Relaxed point defects in BaGdO3 (R-3c)

Each is one defect in a periodic cell, named by the atoms that it adds and removes. Nearby atoms may have rearranged, and its site needn't be the most stable one. Unless it was free, the lattice is the bulk crystal's, which may come from another functional.

One O vacancy (Ba12Gd12O35, net moment 74 μB), relaxed in r2SCAN:
59
Lattice="0 3.5926 9.9791 0 10.7779 0 -9.3339 -5.3889 0" pbc="T T T"
Gd -6.21 0.011 0.005
Gd -9.317 5.397 0.003
Gd -3.13 5.394 0.029
O -4.701 -1.229 1.051
O -1.621 4.174 1.098
Ba -6.186 7.273 1.128
O -8.887 -3.54 1.174
Ba -9.297 1.818 1.244
O -5.67 1.815 1.237
Ba -3.005 1.75 1.193
O -7.801 4.292 1.211
O -2.607 7.202 1.244
O -7.808 -0.526 1.445
O -1.58 10.211 1.442
O -4.761 4.944 1.525
Gd -6.144 3.488 2.431
Gd -9.327 -1.802 2.483
Gd -3.133 8.962 2.501
O -1.522 2.344 3.546
O -4.673 7.628 3.479
O -7.701 2.495 3.644
Ba -6.305 0 3.742
O -3.6 0 3.742
Ba -3.09 5.389 3.742
O -0.387 5.389 3.742
Ba -0.193 10.778 3.742
O -7.701 -2.495 3.84
O -1.522 8.434 3.939
O -4.673 3.149 4.005
Gd -9.327 1.802 5.001
Gd -3.133 1.816 4.983
Gd -6.144 7.29 5.054
O -7.808 0.526 6.04
O -4.761 5.833 5.959
O -1.58 11.344 6.042
Ba -9.297 -1.818 6.24
O -2.607 3.576 6.24
O -5.67 8.963 6.247
O -8.887 3.54 6.31
O -7.801 6.486 6.274
Ba -3.005 9.028 6.291
O -4.701 1.229 6.434
Ba -6.186 3.505 6.357
O -1.621 6.604 6.387
Gd -6.21 -0.011 7.479
Gd -9.317 5.38 7.482
Gd -3.13 5.384 7.456
O -7.692 -1.268 8.547
O -4.601 4.137 8.546
O -1.487 9.585 8.596
O -6.718 1.796 8.732
Ba -3.113 1.796 8.732
Ba -6.267 7.185 8.732
O -3.597 7.185 8.732
Ba -0.061 7.185 8.732
O -0.386 12.574 8.732
O -1.487 4.785 8.868
O -7.692 4.86 8.917
O -4.601 10.234 8.917

One interstitial He atom (Ba10Gd10HeO30, net moment 60 μB), relaxed in r2SCAN with the lattice free:
51
Lattice="0.0507 -7.156 -5.0377 3.1149 1.7692 -10.0784 9.3117 1.7337 5.0226" pbc="T T T"
Gd 3.164 -1.838 -12.603
O 4.975 -2.571 -11.543
Ba 3.173 -5.442 -11.332
O 8.052 -3.158 -11.337
Gd 6.253 -3.635 -10.066
Gd 3.133 1.768 -10.063
O 6.474 -1.661 -9.058
O 4.464 -4.108 -8.804
O 10.71 -4.147 -8.828
Ba 3.129 -1.766 -8.808
Ba 9.305 -1.836 -8.841
O 4.441 0.709 -8.619
O 7.539 -4.568 -8.518
Gd 3.138 -5.371 -7.539
Gd 6.241 -0.043 -7.541
O 8.075 -0.903 -6.599
O 1.81 -0.758 -6.483
Ba 9.528 1.767 -6.452
Ba 6.307 -3.639 -6.276
O 11.15 -1.367 -6.314
O 4.904 -1.328 -6.29
O 9.139 -3.812 -6.062
O 2.834 -3.744 -6.08
O 5.848 1.608 -6.095
O 12.222 1.573 -6.134
Gd 9.362 -1.841 -5.052
Gd 3.117 -1.821 -5.041
He 7.786 0.842 -5.039
O 0.35 -5.233 -3.985
O 9.717 0.067 -3.976
O 6.576 -5.301 -3.938
O 3.342 0.107 -3.946
Ba 3.135 -5.366 -3.764
O 1.36 -2.309 -3.767
O 7.56 -2.317 -3.782
O 4.452 -2.857 -3.588
O 10.639 -2.908 -3.578
Ba 6.035 -0.086 -3.633
Gd 6.249 -3.622 -2.52
Gd 9.323 1.725 -2.538
O 8.047 -4.389 -1.454
O 4.881 1.037 -1.413
Ba 3.111 -1.859 -1.258
Ba 9.363 -1.878 -1.278
O 7.968 0.432 -1.316
O 1.776 0.487 -1.258
O 5.921 -1.943 -1.103
Gd 6.224 -0.044 -0.002
O 4.481 -0.518 1.316
Ba 9.336 1.771 1.254
O 7.566 -1.124 1.411

One interstitial H atom (Ba16Gd16HO48, net moment 97 μB), relaxed in r2SCAN with the lattice free:
81
Lattice="-6.1322 3.6267 10.0746 0.0123 -7.1609 10.0492 24.6163 -14.3851 -10.0638" pbc="T T T"
Gd 21.54 -12.569 -5.042
O 19.735 -13.317 -3.993
Ba 18.461 -10.845 -3.712
O 13.619 -8.435 -3.743
O 15.655 -10.883 -3.617
O 18.224 -12.499 -1.373
O 20.239 -14.92 -1.309
Ba 15.373 -12.508 -1.316
O 14.069 -10.009 -1.07
Gd 21.553 -16.173 -0.006
Gd 9.218 -5.385 -0.002
Gd 18.449 -10.795 0.065
O 19.725 -17.013 0.948
O 16.496 -11.403 0.921
O 7.391 -6.082 1.013
Ba 18.467 -14.582 1.101
Ba 15.317 -8.964 1.235
O 13.501 -12.064 1.323
Ba 6.07 -3.604 1.252
O 15.645 -14.473 1.394
O 10.51 -6.609 1.355
O 3.206 -3.741 1.445
O 12.467 -9.138 1.472
O 0.984 -1.348 1.614
Gd 15.376 -12.53 2.452
Gd 12.325 -7.179 2.534
Gd 6.155 -7.146 2.494
Gd 3.015 -1.798 2.545
H 18.208 -12.671 2.769
O 17.515 -12.961 3.413
O 18.29 -16 3.554
O 15.197 -10.615 3.576
O 5.97 -5.206 3.557
O 20.284 -18.47 3.691
Ba 15.428 -16.123 3.732
O 7.945 -7.725 3.707
Ba 12.338 -10.732 3.774
Ba 3.154 -5.367 3.788
O 14.263 -13.609 4.016
O 11.094 -8.22 4.037
O 1.965 -2.927 4.138
Gd 12.34 -14.339 4.985
Gd 9.27 -8.945 5.037
Gd 0.065 -3.603 5.032
O 16.648 -14.986 5.964
O 7.446 -9.609 6.113
O 4.395 -4.336 6.113
Ba 15.36 -12.554 6.34
O 10.532 -10.228 6.337
Ba 6.127 -7.158 6.336
O -1.753 0.55 6.309
O 12.572 -12.671 6.43
O 1.255 -4.908 6.406
Ba 3.117 -1.834 6.355
O 3.289 -7.324 6.48
O 0.252 -1.9 6.455
Gd 15.435 -16.126 7.513
Gd 12.32 -10.756 7.537
Gd 3.055 -5.39 7.564
Gd 0.028 0.023 7.557
O 15.218 -14.199 8.591
O 5.912 -8.839 8.622
O 17.225 -16.658 8.707
Ba 12.368 -14.359 8.727
O 7.975 -11.277 8.722
O 2.822 -3.483 8.679
O 4.856 -5.918 8.769
Ba 0.023 -3.536 8.8
O 11.056 -11.922 8.951
O -1.26 -1.023 9.027
O 1.836 -6.533 9.09
Gd 6.145 -7.174 10.086
O 4.239 -7.92 11.052
Ba 3.078 -5.385 11.322
O -1.779 -3.034 11.367
O 0.237 -5.469 11.508
O 4.926 -9.471 13.745
O 2.879 -6.994 13.665
Ba 0.105 -6.856 13.924
O -1.239 -4.508 14.103
Ba -3.009 -5.332 18.816

One interstitial B atom (BBa16Gd16O48, net moment 99 μB), relaxed in r2SCAN with the lattice free:
81
Lattice="-6.1792 3.6016 10.1125 -0.0306 -7.1928 10.0897 24.7228 -14.3395 -10.133" pbc="T T T"
Gd 21.561 -12.565 -5.045
O 19.621 -13.2 -4.194
Ba 18.465 -10.739 -3.839
O 13.694 -8.405 -3.794
O 15.671 -10.917 -3.609
Gd 18.56 -14.324 -2.617
Gd 15.444 -8.984 -2.508
O 20.864 -14.758 -1.716
O 18.454 -12.369 -1.506
Ba 15.564 -12.519 -1.266
O 14.224 -10.074 -1.029
Gd 12.385 -10.774 -0.032
Gd 21.558 -16.273 0.084
O 19.625 -16.775 0.93
O 16.751 -11.525 1.038
O 7.421 -6.123 1.003
O 1.362 -1.266 1.245
Ba 18.458 -14.355 1.343
O 13.633 -12.069 1.275
Ba 15.448 -9.077 1.306
Ba 9.227 -8.979 1.343
O 10.526 -6.639 1.327
Ba 6.203 -3.633 1.332
O 15.721 -14.513 1.449
O 12.625 -9.079 1.408
O 3.345 -3.799 1.468
Gd 18.537 -17.947 2.475
Gd 15.426 -12.576 2.486
Gd 3.107 -1.827 2.512
O 20.384 -18.463 3.619
O 18.308 -16.029 3.61
O 5.82 -5.325 3.604
Ba 12.322 -10.724 3.688
O 15.176 -10.719 3.677
O 7.993 -7.709 3.675
Ba 9.342 -5.4 3.736
O 14.074 -13.778 3.831
O 17.179 -13.098 3.79
Ba 3.055 -5.358 3.825
O 11.05 -8.221 3.96
O 1.781 -2.857 3.971
Gd 6.137 -3.615 5.017
Gd 9.24 -8.989 5.057
Gd -0.004 -3.588 5.077
O 7.3 -9.639 5.927
Ba 15.265 -12.932 6.034
O 16.731 -15.155 6.084
O 4.34 -4.329 6.065
Ba 3.117 -1.831 6.242
Ba 6.119 -7.176 6.269
O 10.463 -10.25 6.438
O 1.277 -4.862 6.354
O 12.575 -12.704 6.46
O 3.264 -7.327 6.512
O 0.31 -1.901 6.522
O -2.173 0.312 6.867
Gd 6.319 -10.721 7.531
Gd 3.071 -5.327 7.56
B -2.544 -0.331 8.025
O 15.08 -14.222 8.622
O 5.898 -8.789 8.564
O 2.919 -3.329 8.563
O 17.221 -16.641 8.792
Ba 12.292 -14.319 8.8
O 4.833 -5.943 8.791
Ba 0.079 -3.613 8.833
O -1.564 -0.912 8.816
O 7.941 -11.179 8.908
Ba 3.066 -8.525 8.956
O 11.213 -11.745 9.097
O 1.762 -6.219 9.123
Gd 9.26 -12.538 10.066
Gd -0.034 -7.178 10.094
O 4.388 -7.875 11.192
O -1.793 -3.209 11.324
O 0.219 -5.578 11.608
Gd -0.046 -3.619 12.631
O 2.852 -7.084 13.721
O 4.845 -9.505 13.838
Ba 0.052 -7.2 13.806
O -1.292 -4.801 14.19

One interstitial N atom (Ba16Gd16NO48, net moment 101 μB), relaxed in r2SCAN with the lattice free:
81
Lattice="-6.1943 3.5781 10.1164 -12.4758 -0.0246 -0.0453 0.1095 -0.059 30.4384" pbc="T T T"
O -3.499 0.081 3.444
O -9.577 0.131 3.54
Ba -12.364 0.02 3.688
Ba -6.232 0.05 3.887
Gd -3.071 1.755 5.034
O -4.885 1.01 6.095
O -1.853 0.288 6.197
O -11.182 1.125 6.176
O -7.995 0.572 6.329
Gd -6.203 -0.005 7.565
O -6.221 2.029 8.549
Ba -8.848 2.113 8.607
O -12.262 1.682 8.935
Ba -3.289 1.852 8.857
O -10.855 0.08 9.31
N -11.376 1.168 9.661
O -11.036 1.757 10.718
O -14.197 2.718 11.001
O -8.043 2.821 11.088
O -4.839 2.297 11.337
Gd -15.518 1.777 12.559
Gd -9.139 1.693 12.677
O -13.756 1.184 13.817
O -10.673 0.668 13.967
O -7.478 1.368 14.012
O -4.382 0.776 14.107
Gd -12.412 -0.048 15.139
Gd -6.143 0.002 15.215
Ba -9.449 1.651 16.346
Ba -2.974 1.692 16.365
O -12.201 1.647 16.574
O -5.636 1.526 16.809
Gd -6.337 3.406 17.469
O -9.571 0.129 18.721
O -3.353 0.299 18.729
Ba -12.392 0.159 18.895
Ba -6.096 -0.029 19.012
O -10.659 3.011 18.997
O -13.768 2.64 19.152
O -7.39 2.575 19.261
Gd -9.275 1.739 20.197
Gd -15.413 1.684 20.354
O -11.082 0.894 21.274
O -4.886 1.076 21.295
O -1.661 0.339 21.469
O -7.881 0.524 21.502
Ba -12.28 3.454 21.539
Ba -6.504 3.181 21.797
O -15.033 3.283 21.85
O -9.162 3.341 21.757
O -12.576 1.866 23.853
O -6.505 1.745 24.002
Ba -15.387 1.723 24.119
Ba -9.344 1.785 24.118
Ba -12.321 -0.073 26.45
Ba -6.147 0.024 26.372
O -7.916 2.813 26.393
O -14.127 2.857 26.39
O -10.926 2.168 26.459
O -4.735 2.307 26.55
Gd -15.494 1.765 27.832
Gd -9.214 1.766 27.873
O -13.725 1.154 29.105
O -7.42 1.494 29.177
O -4.265 0.59 29.339
O -10.489 0.799 29.381
Gd -12.318 -0.04 30.392
Gd -6.209 0.266 30.401
Ba -9.287 1.683 31.708
Ba -2.968 1.692 31.704
O -12.051 1.562 31.871
O -5.667 1.426 32.082
Gd -12.337 3.481 32.904
Gd -6.083 3.488 32.915
O -10.576 3.034 34.19
O -13.647 2.338 34.337
O -16.822 3.059 34.31
O -7.434 2.484 34.361
Gd -9.254 1.728 35.467
O -8.87 3.496 36.813
O -15.021 3.278 37.034

One interstitial F atom (Ba16FGd16O48, net moment 97 μB), relaxed in r2SCAN with the lattice free:
81
Lattice="-6.1613 3.5968 10.0878 -0.0021 -7.1792 10.0813 24.7017 -14.3368 -10.071" pbc="T T T"
Gd 18.577 -10.786 -7.558
Gd 12.404 -7.209 -4.99
O 19.789 -13.299 -3.997
O 13.734 -8.524 -3.748
O 15.778 -10.995 -3.481
Gd 15.507 -9.015 -2.463
O 17.959 -12.25 -1.718
F 20.576 -14.975 -1.533
O 14.183 -10.036 -0.999
O 19.018 -12.843 -0.903
Gd 12.376 -10.789 0.05
Gd 9.33 -5.414 0.035
O 19.796 -16.837 1.006
O 16.748 -11.541 1.066
O 7.507 -6.164 1.11
O 13.697 -12.094 1.294
Ba 15.48 -9.051 1.308
O 10.611 -6.688 1.324
Ba 6.209 -3.665 1.318
Ba 18.519 -14.384 1.396
O 3.29 -3.729 1.402
O 15.72 -14.523 1.487
O 12.666 -9.13 1.493
O 1.284 -1.211 1.521
Gd 15.48 -12.584 2.562
Gd 6.203 -7.226 2.568
Gd 3.135 -1.824 2.57
O 15.236 -10.652 3.631
O 5.987 -5.294 3.643
O 18.322 -16.073 3.669
O 20.348 -18.45 3.803
Ba 15.494 -16.151 3.812
O 17.279 -13.11 3.787
Ba 12.396 -10.744 3.794
Ba 3.166 -5.38 3.824
O 7.985 -7.726 3.868
O 14.215 -13.675 4.017
O 11.099 -8.265 4.006
O 1.871 -2.929 4.036
Gd 9.324 -9.023 5.104
Gd 0.036 -3.63 5.072
Gd -3.057 1.748 5.08
O 16.777 -15.168 6.12
O 4.425 -4.374 6.127
Ba 18.565 -17.93 6.176
O 10.603 -10.455 6.171
O 7.493 -9.762 6.157
Ba 15.489 -12.67 6.309
Ba 6.197 -7.255 6.342
Ba 3.062 -1.914 6.336
O 1.371 -4.88 6.359
O -1.784 0.48 6.424
O 3.354 -7.365 6.542
O 0.261 -1.979 6.534
O 12.724 -12.793 6.563
Gd 12.331 -10.807 7.512
Gd 3.132 -5.422 7.609
Gd 0.034 -0.046 7.609
O 15.233 -14.226 8.663
O 6.027 -8.867 8.675
O 2.907 -3.477 8.666
Ba 12.426 -14.368 8.84
O 7.988 -11.353 8.836
Ba 3.219 -8.939 8.831
O 4.916 -5.949 8.824
Ba 9.158 -8.947 8.92
Ba 0.11 -3.567 8.867
O 17.233 -16.557 8.977
O 11.171 -11.851 9.067
O 1.85 -6.463 9.102
O -1.181 -1.106 9.126
Gd 0.026 -7.179 10.134
Gd -2.999 -1.889 10.151
O 4.393 -7.928 11.162
Ba 3.092 -5.449 11.419
O -1.759 -3.145 11.483
O 0.323 -5.553 11.651
O 2.854 -7.056 13.685
O 4.939 -9.55 13.845
Ba 0.081 -7.167 13.902
O -1.227 -4.687 14.166
